Relaxed crystal structures

YGeTe (P4/nmm), relaxed in PBE:
{"group": "P4/nmm", "origin": 2, "cell": {"a": 4.045, "c": 9.363}, "sites": [["Y", "2c", 0.25, 0.25, 0.2598], ["Ge", "2a", 0.75, 0.25, 0], ["Te", "2c", 0.25, 0.25, 0.6241]]}

ZrGeAs (P4/nmm), relaxed in PBE:
{"group": "P4/nmm", "origin": 2, "cell": {"a": 3.703, "c": 8.362}, "sites": [["Zr", "2c", 0.25, 0.25, 0.2698], ["Ge", "2a", 0.75, 0.25, 0], ["As", "2c", 0.25, 0.25, 0.6175]]}

ZrSiAs (P4/nmm), relaxed in PBE:
{"group": "P4/nmm", "origin": 2, "cell": {"a": 3.62, "c": 8.344}, "sites": [["Zr", "2c", 0.25, 0.25, 0.2634], ["Si", "2a", 0.75, 0.25, 0], ["As", "2c", 0.25, 0.25, 0.614]]}

LaRhGe (P4/nmm), relaxed in PBE:
{"group": "P4/nmm", "origin": 2, "cell": {"a": 4.244, "c": 7.382}, "sites": [["La", "2c", 0.25, 0.25, 0.3153], ["Rh", "2a", 0.75, 0.25, 0], ["Ge", "2c", 0.25, 0.25, 0.8059]]}

YScGe (P4/nmm), relaxed in PBE:
{"group": "P4/nmm", "origin": 2, "cell": {"a": 4.227, "c": 7.836}, "sites": [["Y", "2c", 0.25, 0.25, 0.3518], ["Sc", "2a", 0.75, 0.25, 0], ["Ge", "2c", 0.25, 0.25, 0.7415]]}

YRuGe (P4/nmm), relaxed in PBE:
{"group": "P4/nmm", "origin": 2, "cell": {"a": 4.284, "c": 6.561}, "sites": [["Y", "2c", 0.25, 0.25, 0.3103], ["Ru", "2a", 0.75, 0.25, 0], ["Ge", "2c", 0.25, 0.25, 0.7934]]}

ScGeTe (P4/nmm), relaxed in PBE:
{"group": "P4/nmm", "origin": 2, "cell": {"a": 3.888, "c": 8.881}, "sites": [["Sc", "2c", 0.25, 0.25, 0.2554], ["Ge", "2a", 0.75, 0.25, 0], ["Te", "2c", 0.25, 0.25, 0.6301]]}

LaRhGe (P4/nmm), relaxed in PBE:
{"group": "P4/nmm", "origin": 2, "cell": {"a": 4.857, "c": 5.559}, "sites": [["La", "2c", 0.25, 0.25, 0.347], ["Ge", "2a", 0.75, 0.25, 0], ["Rh", "2c", 0.25, 0.25, 0.811]]}
